Tetragonal Ba2Pt2Pd2P3 from first principles

Ba2Pt2Pd2P3 was derived from Ca2Pt2Pd2P3 (I-4m2; itself a constructed crystal) by replacing Ca by Ba.

The geometry is from r2SCAN (our DFT code, 500 eV cutoff) under symmetry constraints. Values from the hybrid HSE06 (our DFT code) and PBEsol (our DFT code) follow a separate relaxation.

Computing times, on virtual CPUs of a shared AMD EPYC server
Method | k-points | One run
r2SCAN (our DFT code) | 8×8×8 | 2.7 min on 1 CPU
PBEsol (our DFT code) | 8×8×8 | 1.7 min on 1 CPU
r2SCAN+SOC (our DFT code) | 8×8×8 | 2.7 min on 2 CPUs
TASK (VASP) | 8×8×8 | not given
HSE06 (our DFT code) | 8×8×8 | 73 s on 12 CPUs
HSE12s (our DFT code) | 8×8×8 | 69 s on 12 CPUs
One run is the wall time to compute the 9-atom cell from scratch, at fixed geometry with those k-points, plus any analysis of its bands, orbitals and charges, which differs between methods.

The formation energy's elemental references include orthorhombic P. HSE06 tends to make a metal's bands too wide and its moments too large, so a GGA is often nearer to measurement. The density of states is a broadened average over interpolated bands, and can be 20% or more from the value at the Fermi level itself.

Formation energy (eV/atom): r2SCAN gives −0.955, HSE06 gives −0.999, PBEsol gives −0.900
Volume per atom (Å³): r2SCAN gives 20.34, HSE06 gives 20.14, PBEsol gives 19.66
Density of states at E_F (states/eV per atom): r2SCAN gives 0.39, HSE06 gives 0.29, PBEsol gives 0.45

It has no band gap in r2SCAN, and the states at the Fermi level are mainly P p and Pt d. It has none in HSE06 or HSE12s either.

At 0 K, the machine-learned potential PET-MAD-S 1.6 finds no imaginary vibration in a supercell of 36 atoms.

The crystal is tetragonal (I-4m2). Its primitive cell in JSON:
{"lattice_angstrom": [[0.0, -4.3297, 0.0], [-4.3297, 0.0, 0.0], [2.1648, -2.1648, -9.7638]], "species": ["P", "P", "P", "Ba", "Ba", "Pd", "Pd", "Pt", "Pt"], "fractional": [[0.25, 0.25, 0.5], [0.4305, 0.5695, 0.139], [0.5695, 0.4305, 0.861], [0.1294, 0.8706, 0.7413], [0.8706, 0.1294, 0.2587], [0.4995, 0.0005, 0.001], [0.0005, 0.4995, 0.999], [0.3051, 0.6949, 0.3897], [0.6949, 0.3051, 0.6103]]}